WLi6 (Fm-3m)

WLi6 was built from WZn6 (Fm-3m; itself a constructed crystal) by replacing Zn by Li.

VASP relaxed the cell in PBEsol, with PBE PAW potentials (Li_sv, W_sv), a 520 eV cutoff, Gaussian smearing of 0.1 eV. A copy was also relaxed with the machine-learned potential PET-OMAD-S and r2SCAN (GPAW).

Computing times, on virtual CPUs of a shared AMD EPYC server
Method | k-points | One run
PBEsol (VASP) | 8×8×8 | not given
r2SCAN (GPAW) | 8×8×8 | 97 s on 2 CPUs
OFR2 (VASP) | 8×8×8 | not given
PET-OMAD-S | n/a | under 1 s on 1 CPU
One run is the wall time to compute the 7-atom cell from scratch, at fixed geometry with those k-points, plus any analysis of its bands, orbitals and charges, which differs between methods.

A machine-learned potential finds that this structure, once disturbed, distorts and gains at least 99 meV per atom. The density of states is a broadened average over interpolated bands, and can be 20% or more from the value at the Fermi level itself. A review of the runs doubts the density of states, bulk modulus, shear modulus, volume per atom, formation energy and highest phonon at Γ from PBEsol (VASP), r2SCAN (GPAW) and OFR2 (VASP), as a missing or small moment may come from starting with too little spin, or none.

The crystal is cubic (Fm-3m). Its primitive cell in fractional coordinates:
a, b, c = 5.652, 5.652, 5.652 Å; α, β, γ = 60°, 60°, 60°
Li 0.5 0 0
Li 0.5 0 0.5
Li 0 0.5 0.5
Li 0 0.5 0
Li 0.5 0.5 0
Li 0 0 0.5
W 0 0 0

At 0 K, PBEsol finds it unstable, with imaginary vibration at the zone centre (down to 184i cm⁻¹). In PBEsol it is unstable against its elements.

Property | PBEsol | PET-OMAD-S | r2SCAN
Formation energy (eV/atom) | 0.804 | 0.776 | 0.837
Volume per atom (Å³) | 18.24 | 17.96 | 19.23
Bulk modulus (GPa) | 25 | 25 | 22
Density of states at E_F (states/eV per atom) | 1.87 | n/a | 1.44
Shear modulus (GPa) | 14 | 13 | 11
Debye temperature from elasticity (K) | 271 | 266 | 248
Highest phonon at Γ (cm⁻¹) | 414 | 449 | n/a

It has no band gap in PBEsol, and the states at the Fermi level are mainly W d. In GPAW, PBEsol gives a volume per atom of 18.62 Å³. The hybrid HSE06 in the program VASP has no result, as it failed a test of convergence.